Relaxed structures from a DFT study of interstitial Al at the Frank partial of vacancy type in Si (Fd-3m)

They can include metastable forms and reference structures, such as a clean host or a free molecule. Learned potentials proposed many of the starting structures, and made any amorphous part.

The host after the guest has left (Si616), relaxed in r2SCAN:
616
Lattice="21.269 -20.057 -2.2998 19.0102 20.057 1.6686 0 0 15.3992" pbc="T T T"
Si 36.284 -2.817 -0.588
Si 31.886 -7.158 -0.471
Si 34.052 -6.131 -0.535
Si 34.093 -3.752 -0.527
Si 22.964 -13.403 -0.355
Si 23.002 -11.053 -0.356
Si 29.702 -10.637 -0.418
Si 25.231 -10.198 -0.377
Si 25.266 -7.847 -0.369
Si 27.456 -6.889 -0.392
Si 27.484 -4.541 -0.351
Si 29.626 -3.485 -0.423
Si 18.652 -1.137 -0.399
Si 18.385 -17.291 -0.349
Si 20.664 -16.536 -0.349
Si 20.705 -14.187 -0.341
Si 16.157 -13.325 -0.309
Si 16.184 -10.958 -0.299
Si 18.468 -10.341 -0.328
Si 18.498 -8.021 -0.334
Si 20.739 -7.297 -0.349
Si 14.023 -6.866 -0.296
Si 20.745 -4.988 -0.347
Si 14.049 -4.533 -0.331
Si 16.36 -4.162 -0.347
Si 22.947 -4.212 -0.348
Si 22.818 -1.926 -0.321
Si 24.933 -1.102 -0.283
Si 11.751 -9.69 -0.203
Si 11.73 -7.304 -0.168
Si 7.344 -6.028 -0.09
Si 24.892 1.162 -0.149
Si 7.379 -3.617 -0.043
Si 9.655 -2.876 -0.046
Si 2.781 -0.379 0.042
Si 7.294 0.438 0.137
Si 27.162 1.415 0.089
Si 9.538 -0.348 0.251
Si 30.798 0.241 1.044
Si 13.215 -1.364 1.268
Si 33.003 -0.495 1.252
Si 39.653 -0.385 1.303
Si 37.396 0.38 1.274
Si 30.587 2.887 1.3
Si 32.85 3.637 1.343
Si 32.923 -2.94 1.36
Si 15.499 -1.139 1.421
Si 32.892 6.071 1.391
Si 26.378 -10.907 1.545
Si 28.566 -9.928 1.518
Si 28.609 -7.549 1.525
Si 30.748 -6.448 1.467
Si 30.789 -4.059 1.484
Si 19.642 -1.92 1.546
Si 15.463 1.125 1.512
Si 28.521 7.423 1.482
Si 28.503 9.797 1.514
Si 21.815 -17.294 1.579
Si 24.081 -16.5 1.574
Si 17.29 -14.128 1.61
Si 24.11 -14.14 1.569
Si 19.568 -13.429 1.591
Si 26.344 -13.279 1.551
Si 19.605 -11.089 1.594
Si 21.86 -10.324 1.573
Si 15.099 -10.088 1.634
Si 21.89 -7.991 1.574
Si 15.106 -7.742 1.623
Si 17.398 -7.239 1.593
Si 24.117 -7.151 1.558
Si 17.429 -4.941 1.582
Si 24.123 -4.821 1.574
Si 19.65 -4.226 1.579
Si 26.31 -3.88 1.567
Si 12.975 -3.645 1.594
Si 21.785 -1.147 1.596
Si 21.717 1.153 1.65
Si 17.576 1.941 1.575
Si 23.926 4.202 1.626
Si 26.219 4.601 1.577
Si 19.557 5.002 1.646
Si 26.242 6.937 1.57
Si 21.774 8.047 1.63
Si 21.785 10.366 1.638
Si 24.062 11.004 1.593
Si 24.078 13.363 1.616
Si 12.823 -10.632 1.701
Si 26.096 -1.577 1.669
Si 23.852 1.929 1.735
Si 17.362 4.217 1.669
Si 12.77 4.399 1.743
Si 19.539 7.31 1.664
Si 14.983 7.784 1.719
Si 15.014 10.142 1.73
Si 17.237 11.031 1.691
Si 17.266 13.384 1.695
Si 19.517 14.186 1.665
Si 19.542 16.536 1.676
Si 21.813 17.297 1.661
Si 8.403 -6.959 1.818
Si 10.655 -6.348 1.782
Si 10.666 -3.932 1.835
Si 12.793 6.774 1.766
Si 10.572 10.518 1.816
Si 3.954 -3.537 1.911
Si 6.228 -2.789 1.899
Si 3.962 2.795 1.95
Si 10.684 3.13 1.94
Si 6.205 3.646 1.943
Si 6.217 6.036 1.922
Si 8.403 7.022 1.895
Si 6.165 -0.382 2.035
Si 27.694 0.136 2.018
Si 3.917 0.405 1.987
Si 10.574 0.669 2.233
Si 29.718 -0.706 2.901
Si 12.632 -0.118 3.136
Si 36.307 -0.409 3.218
Si 34.09 0.392 3.18
Si 34.036 -6.087 3.304
Si 34.051 -3.689 3.291
Si 29.591 -3.18 3.305
Si 36.273 -2.805 3.258
Si 33.996 2.811 3.261
Si 36.263 3.563 3.257
Si 29.597 3.984 3.268
Si 29.601 6.417 3.349
Si 31.847 7.032 3.331
Si 29.705 -10.635 3.436
Si 31.878 -7.132 3.382
Si 27.472 -6.822 3.446
Si 16.492 -1.898 3.373
Si 14.259 1.578 3.44
Si 27.426 10.719 3.448
Si 18.391 -17.284 3.518
Si 20.669 -16.532 3.51
Si 20.709 -14.181 3.514
Si 22.968 -13.395 3.497
Si 16.16 -13.319 3.542
Si 23.008 -11.043 3.495
Si 18.467 -10.342 3.523
Si 25.239 -10.176 3.472
Si 18.493 -8.023 3.517
Si 25.28 -7.817 3.475
Si 20.733 -7.302 3.502
Si 20.734 -4.995 3.505
Si 14.047 -4.536 3.521
Si 27.51 -4.444 3.464
Si 16.357 -4.165 3.508
Si 22.933 -4.22 3.503
Si 22.761 -1.939 3.536
Si 18.64 -1.14 3.474
Si 18.558 1.159 3.515
Si 27.293 3.71 3.495
Si 25.15 7.812 3.495
Si 25.154 10.153 3.506
Si 22.938 14.16 3.549
Si 16.184 -10.955 3.553
Si 11.751 -9.692 3.643
Si 14.021 -6.869 3.554
Si 24.862 -1.113 3.572
Si 20.693 1.936 3.564
Si 13.974 3.855 3.642
Si 20.642 4.243 3.57
Si 16.163 4.804 3.608
Si 22.85 4.976 3.551
Si 16.153 7.131 3.635
Si 22.87 7.275 3.552
Si 18.375 7.989 3.598
Si 18.389 10.323 3.609
Si 20.639 11.104 3.571
Si 20.664 13.443 3.584
Si 16.129 14.118 3.633
Si 16.154 16.484 3.635
Si 18.4 17.295 3.611
Si 11.728 -7.305 3.681
Si 24.824 1.155 3.683
Si 11.662 7.448 3.716
Si 11.706 9.826 3.733
Si 13.881 10.841 3.676
Si 13.917 13.211 3.684
Si 7.343 -6.02 3.756
Si 7.38 -3.612 3.805
Si 9.657 -2.874 3.802
Si 27.094 1.422 3.818
Si 9.546 6.296 3.82
Si 2.768 -0.378 3.903
Si 0.504 0.387 3.885
Si 7.346 2.868 3.872
Si 9.536 3.872 3.861
Si 7.296 0.437 3.985
Si 9.54 -0.347 4.098
Si 30.723 0.376 4.834
Si 13.211 -1.363 5.12
Si 32.932 -0.432 5.058
Si 32.897 -2.875 5.193
Si 39.635 -0.382 5.189
Si 37.371 0.387 5.185
Si 30.585 2.931 5.16
Si 32.852 3.663 5.195
Si 32.895 6.085 5.243
Si 30.713 -6.336 5.273
Si 30.726 -3.895 5.253
Si 15.493 -1.14 5.28
Si 28.53 7.4 5.288
Si 28.507 9.783 5.342
Si 21.819 -17.291 5.436
Si 24.084 -16.495 5.428
Si 24.114 -14.133 5.421
Si 19.564 -13.429 5.443
Si 26.346 -13.269 5.401
Si 19.606 -11.088 5.444
Si 26.381 -10.893 5.393
Si 21.862 -10.321 5.423
Si 28.565 -9.901 5.359
Si 21.895 -7.987 5.423
Si 28.611 -7.512 5.358
Si 17.402 -7.234 5.446
Si 24.122 -7.142 5.405
Si 17.436 -4.937 5.437
Si 24.136 -4.812 5.417
Si 19.659 -4.225 5.438
Si 26.322 -3.856 5.402
Si 12.975 -3.644 5.443
Si 19.653 -1.919 5.418
Si 15.462 1.124 5.377
Si 26.217 4.631 5.398
Si 26.24 6.959 5.405
Si 24.058 11.018 5.435
Si 17.283 -14.129 5.463
Si 15.103 -10.079 5.485
Si 15.11 -7.735 5.475
Si 26.07 -1.561 5.496
Si 21.8 -1.148 5.479
Si 21.692 1.152 5.502
Si 17.574 1.94 5.452
Si 17.357 4.216 5.522
Si 23.927 4.201 5.468
Si 19.549 5.004 5.501
Si 19.537 7.311 5.516
Si 21.769 8.051 5.484
Si 21.784 10.37 5.488
Si 17.239 11.032 5.547
Si 24.077 13.373 5.461
Si 19.518 14.188 5.521
Si 19.543 16.539 5.536
Si 21.814 17.297 5.518
Si 12.827 -10.619 5.552
Si 10.656 -6.345 5.63
Si 23.821 1.928 5.581
Si 12.772 4.395 5.6
Si 12.796 6.77 5.628
Si 14.986 7.78 5.577
Si 15.018 10.138 5.594
Si 17.267 13.386 5.556
Si 8.405 -6.956 5.659
Si 10.666 -3.93 5.684
Si 27.661 0.164 5.729
Si 8.404 7.024 5.748
Si 10.568 10.536 5.67
Si 3.959 -3.54 5.764
Si 6.232 -2.79 5.75
Si 3.923 0.406 5.836
Si 3.961 2.796 5.801
Si 10.684 3.13 5.793
Si 6.204 3.648 5.795
Si 6.218 6.038 5.775
Si 6.17 -0.383 5.884
Si 10.568 0.669 6.084
Si 29.679 -0.619 6.668
Si 12.622 -0.122 6.988
Si 34.004 -3.649 7.141
Si 36.235 -2.793 7.114
Si 36.173 -0.397 7.104
Si 33.881 0.396 7.093
Si 33.962 2.82 7.124
Si 36.245 3.559 7.114
Si 29.579 4.062 7.103
Si 31.827 -7.039 7.218
Si 34.009 -6.052 7.154
Si 29.584 -3.098 7.162
Si 16.497 -1.893 7.229
Si 29.595 6.468 7.188
Si 31.849 7.05 7.181
Si 22.967 -13.391 7.348
Si 23.011 -11.038 7.345
Si 29.698 -10.609 7.282
Si 25.242 -10.166 7.321
Si 25.29 -7.805 7.321
Si 27.481 -6.803 7.288
Si 27.532 -4.42 7.299
Si 18.646 -1.135 7.337
Si 14.247 1.571 7.296
Si 27.279 3.764 7.306
Si 25.145 7.845 7.325
Si 25.151 10.176 7.345
Si 27.427 10.724 7.279
Si 18.376 -17.286 7.371
Si 20.66 -16.532 7.362
Si 20.706 -14.18 7.365
Si 16.158 -13.311 7.394
Si 16.189 -10.946 7.404
Si 18.473 -10.335 7.374
Si 18.504 -8.015 7.368
Si 20.747 -7.293 7.354
Si 14.026 -6.86 7.404
Si 20.762 -4.986 7.361
Si 14.051 -4.529 7.371
Si 16.361 -4.159 7.36
Si 22.971 -4.213 7.364
Si 22.83 -1.93 7.411
Si 18.588 1.164 7.386
Si 20.733 1.939 7.446
Si 20.645 4.245 7.419
Si 22.852 4.975 7.396
Si 22.874 7.276 7.4
Si 20.643 11.105 7.424
Si 20.669 13.443 7.436
Si 22.943 14.156 7.403
Si 11.756 -9.677 7.493
Si 11.733 -7.294 7.53
Si 24.947 -1.109 7.468
Si 24.797 1.157 7.523
Si 27.046 1.477 7.515
Si 13.977 3.848 7.495
Si 16.165 4.8 7.463
Si 16.159 7.125 7.487
Si 18.378 7.988 7.452
Si 18.395 10.321 7.461
Si 13.871 10.865 7.524
Si 13.895 13.244 7.531
Si 16.117 14.128 7.487
Si 16.13 16.495 7.49
Si 18.385 17.297 7.467
Si 7.347 -6.029 7.607
Si 11.658 7.464 7.57
Si 11.696 9.851 7.59
Si 7.382 -3.618 7.656
Si 9.657 -2.876 7.653
Si 0.527 0.389 7.737
Si 7.347 2.869 7.722
Si 9.535 3.875 7.713
Si 9.546 6.302 7.673
Si 2.783 -0.379 7.753
Si 7.296 0.437 7.835
Si 9.538 -0.349 7.947
Si 30.311 0.526 8.698
Si 13.204 -1.364 8.971
Si 32.634 -0.432 9.002
Si 39.639 -0.384 9.016
Si 37.373 0.384 9.004
Si 30.538 3.033 9.001
Si 32.849 -2.868 9.073
Si 15.485 -1.14 9.129
Si 32.834 3.678 9.054
Si 32.891 6.102 9.1
Si 28.524 7.459 9.124
Si 26.347 -13.265 9.249
Si 26.38 -10.887 9.242
Si 28.56 -9.887 9.211
Si 28.596 -7.491 9.219
Si 30.676 -6.284 9.152
Si 30.672 -3.809 9.177
Si 15.458 1.123 9.227
Si 26.198 4.714 9.193
Si 26.235 7.021 9.233
Si 28.506 9.822 9.185
Si 21.822 -17.293 9.279
Si 24.086 -16.495 9.274
Si 17.273 -14.135 9.314
Si 24.115 -14.132 9.268
Si 19.558 -13.43 9.293
Si 19.608 -11.086 9.295
Si 21.868 -10.314 9.274
Si 15.114 -10.062 9.335
Si 21.913 -7.976 9.274
Si 15.121 -7.721 9.325
Si 17.413 -7.223 9.295
Si 24.148 -7.125 9.259
Si 17.447 -4.926 9.285
Si 24.196 -4.789 9.278
Si 19.671 -4.213 9.284
Si 26.412 -3.829 9.27
Si 12.973 -3.646 9.295
Si 19.681 -1.908 9.27
Si 26.334 -1.51 9.31
Si 21.835 -1.135 9.332
Si 27.985 0.284 9.3
Si 17.569 1.941 9.302
Si 23.934 4.207 9.314
Si 21.776 8.05 9.334
Si 21.789 10.369 9.339
Si 24.066 11.005 9.296
Si 24.082 13.363 9.318
Si 12.841 -10.593 9.404
Si 21.781 1.168 9.381
Si 17.364 4.217 9.376
Si 12.772 4.391 9.445
Si 19.559 5.004 9.355
Si 19.543 7.31 9.368
Si 14.987 7.781 9.419
Si 15.02 10.139 9.429
Si 17.241 11.032 9.392
Si 17.269 13.385 9.399
Si 19.52 14.187 9.368
Si 19.542 16.537 9.382
Si 21.814 17.296 9.366
Si 8.405 -6.962 9.516
Si 10.655 -6.346 9.482
Si 10.664 -3.933 9.535
Si 23.937 1.931 9.492
Si 12.8 6.763 9.468
Si 10.544 10.597 9.511
Si 3.96 -3.542 9.612
Si 6.232 -2.793 9.599
Si 10.684 3.127 9.64
Si 6.208 3.654 9.643
Si 6.219 6.046 9.623
Si 8.402 7.042 9.596
Si 6.174 -0.385 9.734
Si 3.931 0.407 9.686
Si 3.967 2.798 9.65
Si 10.566 0.667 9.932
Si 12.619 -0.121 10.837
Si 36.2 -0.414 10.899
Si 33.913 0.351 10.878
Si 29.575 4.217 10.937
Si 31.855 -7.113 11.02
Si 34.028 -6.105 10.974
Si 34.033 -3.718 10.957
Si 36.246 -2.811 10.95
Si 33.926 2.787 10.979
Si 36.217 3.549 10.968
Si 29.6 6.57 11.028
Si 31.862 7.084 11.034
Si 29.7 -10.628 11.12
Si 16.492 -1.895 11.073
Si 14.243 1.574 11.145
Si 27.383 1.599 11.104
Si 27.284 3.896 11.073
Si 27.43 10.716 11.143
Si 18.384 -17.295 11.206
Si 20.665 -16.534 11.203
Si 20.707 -14.182 11.21
Si 22.968 -13.392 11.195
Si 16.142 -13.321 11.243
Si 23.013 -11.038 11.194
Si 18.472 -10.333 11.223
Si 25.245 -10.165 11.174
Si 18.511 -8.009 11.215
Si 25.296 -7.801 11.183
Si 20.757 -7.28 11.199
Si 27.488 -6.788 11.166
Si 20.78 -4.966 11.201
Si 14.049 -4.531 11.221
Si 27.566 -4.39 11.224
Si 16.36 -4.161 11.206
Si 22.993 -4.183 11.199
Si 22.947 -1.887 11.225
Si 18.64 -1.136 11.173
Si 18.59 1.163 11.227
Si 22.869 4.977 11.248
Si 25.161 7.812 11.203
Si 25.159 10.152 11.213
Si 16.185 -10.951 11.252
Si 11.754 -9.681 11.348
Si 14.025 -6.862 11.255
Si 29.696 -3.121 11.269
Si 25.109 -1.082 11.25
Si 20.735 1.938 11.283
Si 13.976 3.852 11.343
Si 20.659 4.244 11.272
Si 16.164 4.806 11.311
Si 16.156 7.131 11.334
Si 22.88 7.277 11.252
Si 18.378 7.99 11.3
Si 18.394 10.322 11.308
Si 20.644 11.103 11.273
Si 13.9 13.228 11.349
Si 20.669 13.441 11.284
Si 16.118 14.124 11.324
Si 22.944 14.154 11.253
Si 16.128 16.49 11.325
Si 18.383 17.295 11.308
Si 11.731 -7.298 11.383
Si 25.102 1.179 11.383
Si 11.658 7.46 11.399
Si 11.696 9.845 11.402
Si 13.873 10.854 11.354
Si 7.346 -6.03 11.46
Si 7.381 -3.619 11.506
Si 9.656 -2.877 11.503
Si 9.546 6.3 11.512
Si 2.782 -0.38 11.595
Si 0.525 0.387 11.573
Si 7.348 2.869 11.569
Si 9.536 3.874 11.557
Si 7.298 0.437 11.685
Si 9.539 -0.35 11.798
Si 30.479 -0.878 12.379
Si 29.25 1.141 12.427
Si 32.843 -0.668 12.732
Si 13.202 -1.364 12.819
Si 37.38 0.375 12.826
Si 32.968 -3.063 12.946
Si 39.644 -0.387 12.852
Si 30.403 3.202 12.897
Si 32.774 3.64 12.902
Si 32.869 6.079 12.945
Si 30.751 -6.501 12.997
Si 30.808 -4.142 13.046
Si 15.483 -1.14 12.974
Si 28.531 7.43 13.014
Si 21.821 -17.295 13.125
Si 24.084 -16.5 13.122
Si 24.111 -14.14 13.116
Si 19.558 -13.435 13.138
Si 26.344 -13.28 13.097
Si 19.604 -11.092 13.142
Si 26.376 -10.909 13.091
Si 21.861 -10.322 13.122
Si 28.562 -9.933 13.058
Si 21.899 -7.986 13.123
Si 28.602 -7.558 13.067
Si 17.408 -7.229 13.141
Si 24.128 -7.143 13.11
Si 17.445 -4.931 13.129
Si 24.149 -4.811 13.129
Si 19.67 -4.216 13.123
Si 26.342 -3.865 13.147
Si 12.972 -3.646 13.144
Si 19.694 -1.91 13.087
Si 21.853 -1.142 13.129
Si 15.456 1.123 13.072
Si 17.566 1.943 13.14
Si 26.249 4.601 13.103
Si 26.255 6.937 13.116
Si 28.507 9.802 13.055
Si 24.066 11.004 13.148
Si 17.274 -14.142 13.155
Si 15.105 -10.076 13.185
Si 15.115 -7.732 13.173
Si 26.226 -1.552 13.237
Si 21.819 1.159 13.183
Si 17.364 4.219 13.222
Si 23.957 4.201 13.162
Si 19.56 5.005 13.2
Si 19.542 7.312 13.217
Si 21.777 8.049 13.184
Si 21.789 10.368 13.19
Si 17.238 11.032 13.238
Si 17.266 13.384 13.243
Si 24.082 13.362 13.168
Si 19.518 14.186 13.214
Si 19.541 16.536 13.225
Si 21.814 17.296 13.212
Si 12.831 -10.617 13.253
Si 10.654 -6.348 13.334
Si 23.985 1.922 13.261
Si 12.769 4.4 13.292
Si 12.793 6.775 13.312
Si 14.983 7.786 13.267
Si 15.014 10.144 13.274
Si 10.558 10.549 13.33
Si 8.404 -6.964 13.369
Si 10.663 -3.933 13.386
Si 6.231 -2.792 13.448
Si 8.402 7.029 13.438
Si 3.958 -3.541 13.46
Si 3.929 0.406 13.532
Si 3.966 2.796 13.497
Si 10.684 3.13 13.489
Si 6.207 3.649 13.49
Si 6.219 6.04 13.469
Si 6.173 -0.384 13.582
Si 10.566 0.668 13.783
Si 27.955 -0.069 13.935
Si 29.838 -1.152 14.679
Si 36.236 -0.421 14.732
Si 12.62 -0.121 14.687
Si 33.961 0.326 14.673
Si 33.946 2.767 14.792
Si 36.228 3.542 14.796
Si 16.5 -1.895 14.911
Si 29.564 4.127 14.912
Si 29.586 6.507 14.943
Si 31.847 7.052 14.891
Si 14.241 1.576 14.989
Si 25.163 7.8 15.05
Si 27.429 10.712 15
Si 18.603 1.163 15.052
Si 20.753 1.935 15.092
Si 27.29 3.708 15.058
Si 20.659 4.241 15.115
Si 22.87 4.969 15.091
Si 22.881 7.27 15.099
Si 18.376 7.99 15.147
Si 25.159 10.144 15.06
Si 20.641 11.104 15.121
Si 20.667 13.442 15.132
Si 22.941 14.155 15.101
Si 13.974 3.856 15.19
Si 16.163 4.807 15.157
Si 16.153 7.133 15.182
Si 18.391 10.323 15.157
Si 13.873 10.853 15.209
Si 13.9 13.227 15.206
Si 16.12 14.119 15.173
Si 16.136 16.483 15.17
Si 18.388 17.293 15.153
Si 11.656 7.463 15.251
Si 11.694 9.848 15.257
Si 0.525 0.386 15.417
Si 7.347 2.869 15.419
Si 9.535 3.875 15.408
Si 9.545 6.301 15.363
